Relaxed structures from a DFT study of these cases:
- N on O's site near the interface of amorphous Al2O3 on amorphous InGaZnO4
- N on O's site with added H near the interface of amorphous Al2O3 on amorphous InGaZnO4

They can include metastable forms and reference structures, such as a clean host or a free molecule. Learned potentials proposed many of the starting structures, and made any amorphous part.

A periodic cell (Al52Ga20HIn20NO157Zn20, charge +4), relaxed in r2SCAN:
271
Lattice="11 0 0 0 11 0 0 0 25.6374" pbc="T T T"
Ga 8.311 3.704 0.291
O 7.575 9.423 0.276
O 0.281 9.853 0.251
In 2.591 3.885 0.467
Zn 6.899 0.189 0.625
Zn 3.514 0.523 0.663
O 5.667 7.189 0.718
Ga 5.7 5.276 1.027
In 10.938 6.074 1.026
O 9.003 5.253 1.149
In 9.422 9.024 1.079
O 5.824 3.154 1.155
In 3.55 7.444 1.159
O 1.386 7.642 1.215
O 3.846 5.297 1.424
O 9.104 2.598 1.577
Zn 0.01 2.798 1.611
O 3 2.134 1.732
O 3.321 9.877 1.721
O 0.402 0.874 1.762
Zn 1.457 9.604 1.828
O 1.006 4.406 2.098
O 5.874 0.185 2.402
Ga 5.814 2.021 2.525
O 9.821 7.449 2.552
O 8.861 10.447 2.583
O 6.459 5.523 2.78
Zn 8.541 5.809 2.97
Ga 10.422 0.2 3.158
O 4.241 7.676 3.173
Zn 8.88 2.796 3.441
Ga 2.903 2.026 3.539
In 4.314 9.854 3.537
O 0.534 9.648 3.589
Ga 1.706 4.837 3.706
O 7.182 2.039 3.803
O 4.663 2.667 3.849
Zn 5.033 4.643 3.821
Ga 10.921 7.865 3.97
O 1.212 6.548 4.132
In 6.116 7.271 4.104
In 7.457 10.851 4.211
O 9.556 4.372 4.357
O 10.14 1.414 4.503
O 1.688 3.084 4.54
O 3.072 0.485 4.553
O 6.04 9.338 4.591
O 3.318 5.097 4.655
Zn 3.088 7.087 4.705
O 8.028 6.803 4.812
Zn 1.687 10.181 5.103
O 6.317 4.299 5.333
O 3.132 8.915 5.331
Ga 6.008 2.461 5.394
Zn 10.84 3.162 5.413
O 8.867 10.033 5.56
O 10.682 7.944 5.801
In 8.301 4.909 5.923
O 5.088 6.789 5.939
O 6.846 0.96 6.042
In 2.826 3.879 6.425
O 4.48 2.489 6.49
In 8.629 8.152 6.473
In 9.838 0.542 6.624
Zn 3.423 0.811 6.608
O 0.774 10.589 6.746
O 0.843 4.412 6.836
Zn 0.192 6.222 6.838
In 4.613 8.58 6.84
O 9.795 2.629 7.024
Zn 5.698 5.294 7.085
Ga 0.488 8.88 7.339
O 9.244 6.203 7.351
O 6.85 8.712 7.46
O 1.585 7.443 7.599
O 4.457 10.526 7.553
O 7.351 4.221 7.676
In 6.57 10.876 7.802
O 2.584 2.119 8.034
O 4.079 4.604 7.98
O 8.568 0.405 8.334
O 9.977 8.813 8.399
Ga 4.385 2.662 8.534
In 8.039 2.49 8.583
In 0.169 3.344 8.662
O 5.978 1.759 8.859
Zn 8.283 5.435 9.021
O 4.377 8.223 8.951
O 0.021 1.29 9.24
O 6.101 5.966 9.151
Zn 2.043 7.12 9.38
In 6.55 7.979 9.411
Zn 1.829 1.012 9.584
O 9.337 3.869 9.664
Ga 4.508 5.282 9.728
Ga 4.402 9.831 9.83
O 1.7 9.263 9.875
O 6.279 10.075 9.898
O 3.681 0.499 10.01
O 1.494 4.236 10.005
Ga 9.911 7.938 10.033
O 8.284 7.059 10.231
In 9.605 0.246 10.328
O 4.356 3.497 10.309
O 0.352 6.917 10.439
O 8.002 1.626 10.642
O 3.294 6.374 10.571
Zn 6.172 0.995 10.772
N 1.358 9.831 10.912
H 3.614 0.737 10.961
Ga 2.706 3.381 11.177
O 9.773 9.383 11.214
O 2.089 1.708 11.496
O 4.133 9.278 11.644
In 9.082 3.008 11.732
In 0.855 5.404 11.754
Ga 4.099 7.432 11.889
Zn 7.512 6.442 12.1
O 5.54 6.406 12.248
O 10.11 0.934 12.374
O 5.14 1.019 12.398
O 10.92 3.601 12.378
O 8.166 4.715 12.466
O 2.7 4.524 12.592
Ga 0.871 1.343 12.802
Ga 1.835 9.095 12.778
O 8.138 8.038 13.11
Ga 9.657 9.15 13.062
Zn 4.418 4.964 13.291
O 2.9 7.602 13.266
Zn 4.553 10.313 13.334
O 0.272 8.327 13.45
O 1.683 10.782 13.588
Ga 5.952 2.03 13.668
O 7.821 2.221 13.66
O 0.18 5.695 13.716
O 5.873 3.862 13.895
Al 7.715 4.144 14.071
Al 10.956 3.99 14.185
O 6.301 10.232 14.263
O 0.625 2.269 14.366
Ga 7.036 8.581 14.425
O 9.445 10.071 14.648
Al 0.449 7.071 14.718
In 9.338 1.197 14.823
O 9.318 3.744 14.944
O 3.422 9.466 14.935
O 7.433 5.695 15.017
O 4.066 5.823 15.152
Al 3.574 7.659 15.195
O 5.639 7.667 15.312
O 5.353 1.538 15.389
Al 2.042 10.512 15.37
O 1.931 6.892 15.617
O 3.055 3.448 15.705
Al 6.203 0.052 15.847
Al 5.756 5.808 15.765
O 10.095 7.357 15.813
O 0.705 4.284 15.896
Al 1.387 2.532 16.038
Al 2.437 5.121 15.951
O 2.271 1.022 16.186
Al 8.526 6.559 16.186
O 7.97 8.398 16.159
Al 9.84 9.133 16.212
O 0.609 9.707 16.164
O 7.864 0.422 16.292
Al 4.565 2.85 16.371
O 10.482 1.91 16.587
O 5.681 4.236 16.709
Al 9.668 3.548 16.759
O 5.52 9.829 16.899
Al 6.37 8.246 17.036
O 8.893 5.161 17.219
O 7.97 2.887 17.336
O 3.931 7.735 17.275
O 6.726 6.444 17.351
Al 7.184 4.426 17.652
O 2.492 5.273 17.736
O 2.766 10.267 17.689
Al 7.88 1.229 17.862
O 4.301 2.027 17.892
Al 4.16 9.366 17.899
Al 1.052 9.681 17.899
O 1.554 2.618 17.98
Al 2.663 1.111 18.078
O 10.084 9.202 18.215
Al 2.696 6.921 18.301
O 10.337 3.566 18.497
O 1.341 8.049 18.463
Al 10.884 1.817 18.605
Al 1.18 4.338 18.608
O 6.451 0.577 18.653
O 0.834 0.215 18.762
O 9.299 0.895 18.818
O 0.147 5.798 18.821
O 6.734 8.516 18.758
Al 9.476 5.111 19.166
Al 7.216 6.823 19.224
O 8.969 6.923 19.237
Al 10.723 7.489 19.169
O 7.431 4.852 19.352
Al 5.104 1.587 19.459
Al 9.472 10.318 19.569
O 4.542 9.381 19.665
O 3.342 0.955 19.842
Al 6.364 10.012 19.817
O 3.408 6.777 19.919
O 1.885 4.251 20.305
O 0.473 1.912 20.39
O 5.988 2.859 20.447
O 5.923 6.444 20.397
O 8.004 10.171 20.48
Al 0.974 0.188 20.656
Al 6.139 4.67 20.822
Al 4.81 7.808 20.767
O 2.114 9.785 20.842
O 5.562 0.413 20.882
O 9.747 4.794 20.89
O 0.128 7.532 20.908
Al 3.764 10.567 20.924
Al 2.928 5.498 21.046
O 10.473 10.29 20.985
Al 1.282 3.004 21.439
O 6.172 8.839 21.483
O 4.358 4.61 21.656
Al 1.679 8.185 21.743
Al 6.6 1.703 21.808
Al 0.014 5.853 21.751
O 1.766 6.264 22.134
O 3.586 8.16 22.06
Al 7.6 9.638 22.123
O 8.279 2.349 22.24
O 7.21 4.859 22.312
Al 8.923 4.196 22.368
O 0.968 0.463 22.487
O 2.657 2.474 22.511
O 0.31 3.901 22.582
O 3.857 10.945 22.744
Al 10.612 10.214 22.809
Al 4.124 3.377 22.914
O 6.999 0.117 23.014
O 9.064 9.073 22.967
O 5.603 2.413 23.125
O 9.781 5.96 23.061
Al 2.434 0.843 23.282
O 0.775 8.843 23.26
Al 6.604 5.742 23.725
O 5.039 6.413 23.723
Al 4.133 7.871 23.687
Al 5.341 10.805 23.716
Al 9.267 7.466 23.752
Al 8.69 1.678 23.85
O 9.999 0.493 24.178
O 9.313 3.52 24.233
O 7.588 7.151 24.236
Al 0.11 3.85 24.296
O 5.348 9.112 24.27
O 4.061 3.45 24.695
O 2.827 8.025 24.845
O 2.132 0.479 24.947
Al 5.713 2.6 25.006
Al 1.049 8.376 24.997
O 6.716 4.594 25.125
O 1.025 5.081 25.149
O 5.179 0.774 25.232
O 7.496 1.914 25.174
O 10.279 7.631 25.22
Al 6.532 8.192 25.222
O 0.605 2.518 25.349
Al 0.423 0.68 25.485

A periodic cell (Al52Ga20HIn20NO157Zn20, charge +3, net moment 1 μB), relaxed in r2SCAN:
271
Lattice="11 0 0 0 11 0 0 0 25.6374" pbc="T T T"
Ga 8.292 3.713 0.323
O 7.571 9.464 0.279
O 0.263 9.915 0.282
In 2.578 3.944 0.502
Zn 6.906 0.234 0.634
Zn 3.527 0.528 0.653
O 5.69 7.195 0.698
Ga 5.702 5.293 1.052
O 8.978 5.294 1.084
In 10.944 6.123 1.106
In 3.552 7.483 1.121
In 9.412 9.066 1.094
O 5.872 3.194 1.178
O 1.378 7.711 1.164
O 3.855 5.357 1.373
O 3.107 2.186 1.631
O 9.09 2.624 1.622
O 3.351 9.825 1.614
Zn 10.996 2.889 1.669
O 0.425 0.96 1.793
Zn 1.479 9.638 1.844
O 0.928 4.495 2.186
O 5.882 0.22 2.389
Ga 5.833 2.064 2.557
O 9.723 7.492 2.557
O 8.861 10.497 2.613
O 6.437 5.523 2.833
Zn 8.521 5.749 2.941
O 4.299 7.72 3.125
Ga 10.428 0.269 3.156
Ga 2.898 2.014 3.421
Zn 8.879 2.813 3.517
In 4.348 9.885 3.459
O 0.497 9.708 3.568
O 7.172 2.051 3.836
O 1.207 6.729 3.838
O 4.647 2.667 3.88
Zn 5 4.669 3.905
Ga 10.857 7.943 3.945
Ga 1.41 4.868 3.953
In 6.12 7.298 4.119
O 3.053 0.393 4.243
In 7.443 10.892 4.221
O 1.669 2.981 4.32
O 9.37 4.489 4.272
Zn 3.014 7.114 4.519
O 10.12 1.403 4.577
O 3.254 5.146 4.603
O 6.024 9.37 4.626
O 7.972 6.881 4.943
Zn 1.756 10.211 5.023
O 3.092 8.862 5.295
Ga 5.816 2.417 5.46
O 6.194 4.239 5.495
Zn 0.152 2.874 5.603
O 8.764 10.049 5.67
O 10.64 8.026 5.777
O 0.856 4.784 5.883
In 8.229 4.946 5.917
O 6.811 1.002 6.037
O 5.138 6.767 5.965
In 2.829 4.014 6.371
In 9.86 0.497 6.65
O 4.242 2.369 6.581
In 8.569 8.171 6.585
In 4.599 8.567 6.744
O 0.884 10.609 6.739
Zn 0.159 6.279 6.753
Zn 2.859 0.911 6.978
O 1.583 2.446 7.145
O 9.81 2.596 7.101
Zn 5.647 5.362 7.247
O 9.295 6.235 7.348
Ga 0.506 8.877 7.267
O 4.391 10.58 7.303
O 1.565 7.443 7.606
O 6.798 8.774 7.666
In 6.576 10.905 7.741
O 7.399 4.363 7.792
O 4.033 4.508 8.095
O 8.566 0.392 8.358
O 10.036 8.856 8.403
In 8.133 2.558 8.528
Ga 4.448 2.669 8.513
O 6.102 1.856 8.691
In 0.288 3.021 8.735
O 4.107 8.416 8.866
Zn 8.455 5.504 9.007
O 3.358 1.116 9.08
O 5.947 6.164 9.14
Ga 4.079 10.295 9.181
Zn 2.339 7.334 9.314
O 0.093 1.021 9.406
O 9.512 3.858 9.663
In 6.285 8.155 9.656
O 5.819 10.341 9.912
O 1.657 3.907 10.037
Ga 10 7.887 9.995
Zn 1.759 0.68 10.119
Ga 4.711 5.213 10.088
O 8.291 7.081 10.188
In 9.469 0.157 10.346
O 4.55 3.363 10.37
O 0.505 6.918 10.36
Zn 6.099 1.388 10.598
O 8.013 1.691 10.596
O 3.296 6.368 10.64
O 2.659 9.899 10.571
Ga 2.909 3.115 11.217
O 9.759 9.305 11.213
In 1.083 5.321 11.598
In 9.162 2.989 11.701
O 2.273 1.497 11.784
N 3.168 9.789 11.826
O 5.514 5.719 11.911
Zn 7.556 6.306 11.934
Ga 4.335 7.155 11.993
O 5.747 8.405 11.984
O 10.107 0.952 12.314
O 5.253 1.229 12.261
Zn 5.056 10.325 12.316
O 0.057 3.475 12.362
O 8.249 4.646 12.487
O 2.773 4.336 12.571
Ga 0.772 1.584 12.792
Ga 9.709 8.916 13.012
O 8.221 7.803 13.176
Ga 2.152 9.083 13.303
Zn 4.391 4.715 13.444
O 3.249 7.461 13.374
O 0.457 8.264 13.412
O 0.276 5.626 13.545
Ga 6.035 1.968 13.704
O 7.894 2.176 13.707
Ga 6.624 8.445 13.798
O 1.256 10.775 13.944
O 5.94 3.777 14
O 6.255 10.219 14.048
Al 7.755 4.112 14.094
H 0.328 10.486 14.088
Al 10.986 3.999 14.182
O 0.572 2.276 14.448
O 9.612 10.031 14.499
Al 0.515 6.939 14.624
In 9.352 1.162 14.867
O 9.358 3.791 14.953
O 7.422 5.649 15.02
O 3.048 9.28 14.989
O 4.12 5.718 15.243
O 5.661 7.648 15.213
Al 3.617 7.54 15.261
O 5.367 1.466 15.389
O 1.952 6.769 15.567
O 10.136 7.264 15.647
O 3.066 3.395 15.728
Al 6.196 10.932 15.684
Al 5.796 5.755 15.833
Al 1.975 10.434 15.771
O 0.723 4.298 15.894
Al 2.459 5.062 16.008
Al 9.791 9.028 16.024
Al 1.362 2.537 16.096
Al 8.555 6.535 16.115
O 7.853 0.306 16.23
O 2.24 1.043 16.289
O 8.123 8.346 16.278
Al 4.581 2.776 16.393
O 0.424 9.705 16.373
O 10.469 1.905 16.62
Al 9.652 3.544 16.775
O 5.693 4.164 16.764
O 5.477 9.77 16.78
Al 6.49 8.279 16.953
O 8.849 5.149 17.215
O 3.89 7.68 17.238
O 7.976 2.804 17.295
O 6.658 6.46 17.341
O 2.686 10.16 17.604
Al 7.199 4.335 17.673
Al 7.862 1.131 17.816
O 2.465 5.243 17.782
O 4.27 1.98 17.919
Al 4.15 9.314 17.857
O 1.514 2.644 18.028
Al 0.925 9.605 18.104
Al 2.605 1.108 18.151
Al 2.7 6.885 18.335
O 10.277 3.552 18.523
O 1.347 7.97 18.541
O 6.431 0.523 18.637
Al 10.845 1.813 18.647
O 10.161 9.126 18.583
Al 1.141 4.344 18.67
O 6.717 8.536 18.719
O 0.876 0.247 18.809
O 9.286 0.828 18.799
O 0.091 5.777 18.88
Al 9.428 5.086 19.242
Al 7.175 6.825 19.181
O 8.916 6.871 19.32
Al 10.675 7.465 19.29
O 7.421 4.79 19.355
Al 5.09 1.538 19.472
O 4.502 9.355 19.628
Al 9.435 10.313 19.692
Al 6.338 9.985 19.823
O 3.315 0.905 19.861
O 3.424 6.746 19.938
O 1.869 4.262 20.346
O 0.438 1.944 20.43
O 5.911 6.419 20.362
O 5.971 2.821 20.45
O 7.951 10.192 20.535
Al 0.947 0.224 20.724
Al 6.12 4.647 20.815
Al 4.799 7.78 20.761
O 2.042 9.779 20.846
O 5.528 0.374 20.88
O 9.746 4.744 20.957
O 0.089 7.496 21.013
Al 3.728 10.504 20.951
Al 2.928 5.496 21.082
O 10.424 10.388 21.096
Al 1.282 3.013 21.485
O 6.155 8.806 21.46
O 4.36 4.595 21.651
Al 6.581 1.673 21.826
Al 0.033 5.803 21.843
Al 1.641 8.193 21.793
O 3.579 8.237 22.032
O 1.799 6.293 22.175
Al 7.559 9.619 22.161
O 8.251 2.349 22.255
O 7.171 4.87 22.313
Al 8.857 4.204 22.407
O 0.974 0.507 22.53
O 2.679 2.474 22.508
O 0.407 3.979 22.64
O 3.838 10.942 22.763
Al 4.128 3.387 22.932
Al 10.589 10.259 22.887
O 6.957 0.11 23.014
O 9.038 9.086 23.003
O 5.595 2.411 23.133
O 9.765 5.949 23.117
Al 2.443 0.87 23.314
O 0.757 8.886 23.295
O 5.009 6.44 23.645
Al 6.569 5.766 23.725
Al 4.125 7.909 23.662
Al 5.322 10.828 23.74
Al 9.257 7.474 23.782
Al 8.701 1.723 23.871
O 9.989 0.529 24.208
O 9.306 3.533 24.219
O 7.563 7.173 24.221
Al 0.096 3.915 24.34
O 5.351 9.127 24.266
O 4.057 3.483 24.701
O 2.818 8.052 24.805
O 2.118 0.522 24.97
Al 5.708 2.645 25.021
Al 1.038 8.41 25.029
O 6.687 4.602 25.106
O 5.186 0.806 25.236
O 7.497 1.942 25.183
O 1.015 5.134 25.199
O 10.261 7.671 25.243
Al 6.541 8.224 25.23
O 0.573 2.571 25.38
Al 0.422 0.743 25.532

A periodic cell (Al52Ga20HIn20NO157Zn20, charge +4, net moment 2 μB), relaxed in r2SCAN:
271
Lattice="11 0 0 0 11 0 0 0 25.6374" pbc="T T T"
Ga 8.305 3.701 0.311
O 7.558 9.468 0.297
O 0.251 9.915 0.289
In 2.589 3.948 0.509
Zn 6.888 0.235 0.645
Zn 3.528 0.525 0.659
O 5.671 7.206 0.696
Ga 5.715 5.307 1.033
O 8.974 5.287 1.07
In 10.933 6.12 1.082
In 9.401 9.062 1.09
O 5.866 3.218 1.164
In 3.548 7.477 1.151
O 1.377 7.708 1.182
O 3.869 5.346 1.419
O 9.121 2.62 1.617
O 3.132 2.176 1.665
Zn 0.022 2.904 1.673
O 3.316 9.89 1.719
O 0.443 0.966 1.796
Zn 1.452 9.632 1.846
O 0.933 4.53 2.179
O 5.852 0.239 2.414
Ga 5.77 2.084 2.528
O 9.702 7.485 2.554
O 8.847 10.491 2.632
O 6.439 5.569 2.821
Zn 8.498 5.747 2.914
Ga 10.411 0.293 3.132
O 4.29 7.741 3.153
Ga 2.886 2.036 3.45
Zn 8.876 2.847 3.499
In 4.316 9.911 3.538
O 0.458 9.711 3.565
O 7.144 2.118 3.774
Zn 4.958 4.721 3.829
O 4.631 2.712 3.882
O 1.198 6.751 3.904
Ga 10.823 7.937 3.944
Ga 1.392 4.887 3.955
In 6.111 7.336 4.143
In 7.435 10.957 4.198
O 1.597 2.99 4.263
O 9.367 4.52 4.262
O 3.036 0.488 4.475
O 10.081 1.388 4.576
O 3.233 5.145 4.608
Zn 3.02 7.126 4.56
O 6.027 9.428 4.644
O 7.939 6.91 4.985
Zn 1.669 10.17 5.024
O 3.087 8.912 5.3
Ga 5.893 2.536 5.405
O 6.199 4.359 5.456
Zn 0.171 2.86 5.597
O 10.58 8.06 5.774
O 8.57 10.105 5.835
O 0.859 4.777 5.909
In 8.238 4.964 5.919
O 6.977 1.216 6.033
O 5.05 6.813 5.967
In 2.833 4.065 6.403
O 4.333 2.462 6.55
In 9.866 0.521 6.644
Zn 3.053 0.953 6.562
In 8.544 8.154 6.621
Zn 0.159 6.297 6.731
O 0.804 10.588 6.725
In 4.538 8.58 6.807
O 1.675 2.401 7.104
O 9.839 2.63 7.086
Zn 5.643 5.407 7.226
O 4.579 10.658 7.192
O 9.306 6.222 7.349
Ga 0.45 8.881 7.29
In 6.753 10.875 7.535
O 1.548 7.465 7.589
O 6.757 8.758 7.699
O 7.372 4.384 7.811
O 4.046 4.513 8.121
O 8.604 0.42 8.38
O 9.985 8.831 8.427
In 8.13 2.562 8.508
Ga 4.488 2.657 8.468
O 6.11 1.79 8.672
In 0.316 3.029 8.681
O 3.942 8.636 8.908
Zn 8.509 5.484 9.009
O 3.428 1.087 9.117
O 5.82 6.273 9.086
Ga 4.281 10.455 9.053
Zn 2.248 7.403 9.339
O 0.058 1.057 9.388
O 9.537 3.859 9.64
In 6.316 8.177 9.7
Zn 1.762 0.72 9.979
O 1.689 3.887 10.002
Ga 4.652 5.228 10.029
Ga 9.96 7.881 10.027
O 5.87 10.305 10.04
O 8.252 7.054 10.191
In 9.462 0.172 10.369
O 4.59 3.35 10.352
O 0.458 6.89 10.359
Zn 6.072 1.617 10.616
O 8.001 1.732 10.602
O 3.249 6.391 10.611
O 1.942 9.703 10.593
Ga 2.928 3.077 11.19
O 9.697 9.3 11.232
N 2.725 9.522 11.544
In 1.093 5.298 11.582
O 2.272 1.447 11.708
In 9.193 3.003 11.679
O 5.492 5.742 11.866
Zn 7.526 6.273 11.947
Ga 4.29 7.154 11.972
O 5.68 8.428 12.042
Zn 5.489 10.351 12.164
O 10.112 0.949 12.315
O 5.245 1.211 12.267
O 0.089 3.455 12.34
O 2.8 4.315 12.527
O 8.252 4.628 12.485
Ga 0.794 1.567 12.757
Ga 9.691 8.896 13.034
O 8.196 7.78 13.163
Zn 4.391 4.71 13.439
O 3.245 7.463 13.383
O 0.432 8.222 13.435
Ga 2.132 9.015 13.396
O 0.296 5.592 13.541
Ga 6.027 1.956 13.728
O 7.883 2.154 13.723
Ga 6.634 8.414 13.865
O 1.302 10.731 13.919
O 5.94 3.769 13.976
Al 7.765 4.086 14.094
O 6.369 10.212 14.061
H 0.366 10.466 14.07
Al 0.008 3.966 14.176
O 0.617 2.249 14.424
O 9.634 10.016 14.511
Al 0.497 6.891 14.648
In 9.352 1.143 14.872
O 9.376 3.761 14.94
O 7.426 5.628 15.018
O 3.069 9.256 15.023
O 4.127 5.698 15.241
O 5.651 7.626 15.237
Al 3.629 7.514 15.296
O 5.378 1.444 15.405
O 1.956 6.749 15.569
O 3.078 3.379 15.728
O 10.132 7.241 15.677
Al 6.23 10.919 15.701
Al 5.804 5.729 15.841
Al 2.002 10.417 15.805
O 0.732 4.276 15.888
Al 2.465 5.04 16.014
Al 1.372 2.514 16.093
Al 8.543 6.518 16.136
Al 9.801 9.015 16.05
O 7.88 0.284 16.255
O 2.262 1.03 16.295
O 8.115 8.339 16.256
Al 4.585 2.756 16.407
O 0.445 9.689 16.375
O 10.49 1.889 16.605
Al 9.666 3.524 16.771
O 5.705 4.143 16.765
O 5.486 9.754 16.78
Al 6.498 8.266 16.97
O 8.855 5.121 17.213
O 7.99 2.78 17.294
O 6.681 6.447 17.338
O 3.898 7.663 17.252
O 2.7 10.145 17.616
Al 7.211 4.305 17.681
Al 7.875 1.115 17.834
O 2.475 5.229 17.785
O 4.277 1.968 17.932
Al 4.164 9.299 17.87
O 1.524 2.629 18.03
Al 0.934 9.591 18.112
Al 2.615 1.099 18.165
Al 2.704 6.869 18.349
O 10.287 3.534 18.522
O 1.352 7.956 18.546
O 6.438 0.508 18.645
O 10.16 9.113 18.565
Al 10.858 1.799 18.656
Al 1.153 4.327 18.676
O 6.727 8.52 18.728
O 0.887 0.234 18.812
O 9.302 0.816 18.808
O 0.102 5.76 18.881
Al 9.439 5.068 19.241
Al 7.184 6.806 19.189
O 8.925 6.854 19.307
Al 10.681 7.448 19.287
O 7.426 4.777 19.358
Al 5.097 1.525 19.484
O 4.513 9.343 19.639
Al 9.444 10.297 19.694
Al 6.347 9.972 19.835
O 3.324 0.891 19.874
O 3.429 6.739 19.951
O 0.449 1.931 20.435
O 1.88 4.251 20.351
O 5.917 6.409 20.368
O 5.975 2.812 20.456
O 7.961 10.179 20.541
Al 0.957 0.212 20.73
Al 6.123 4.637 20.82
Al 4.807 7.77 20.777
O 2.049 9.767 20.85
O 5.539 0.364 20.892
O 9.751 4.737 20.959
O 0.091 7.487 21.012
Al 3.734 10.489 20.963
Al 2.932 5.487 21.093
O 10.436 10.369 21.096
Al 1.289 3.004 21.488
O 6.164 8.797 21.473
O 4.365 4.589 21.662
Al 6.587 1.67 21.829
Al 0.036 5.796 21.845
Al 1.644 8.183 21.794
O 3.583 8.236 22.044
O 1.801 6.287 22.182
Al 7.567 9.616 22.169
O 8.253 2.347 22.259
O 7.177 4.866 22.313
Al 8.862 4.197 22.409
O 0.978 0.494 22.537
O 2.679 2.466 22.519
O 0.412 3.974 22.639
O 3.843 10.938 22.771
Al 4.128 3.379 22.936
Al 10.596 10.25 22.889
O 6.973 0.112 23.026
O 9.046 9.084 23.012
O 5.594 2.4 23.139
O 9.768 5.942 23.121
Al 2.446 0.86 23.321
O 0.764 8.876 23.302
Al 6.574 5.773 23.717
O 5.015 6.451 23.653
Al 4.127 7.918 23.677
Al 5.33 10.838 23.743
Al 9.262 7.469 23.782
Al 8.699 1.71 23.872
O 9.996 0.528 24.215
O 9.32 3.521 24.222
O 7.567 7.178 24.229
Al 0.109 3.909 24.338
O 5.354 9.139 24.272
O 4.058 3.487 24.707
O 2.831 8.072 24.839
O 2.121 0.506 24.979
Al 5.714 2.655 25.017
Al 1.043 8.412 25.034
O 6.693 4.607 25.095
O 5.187 0.811 25.249
O 7.5 1.945 25.191
O 1.028 5.133 25.193
O 10.265 7.67 25.246
Al 6.536 8.228 25.229
O 0.6 2.573 25.386
Al 0.425 0.744 25.53
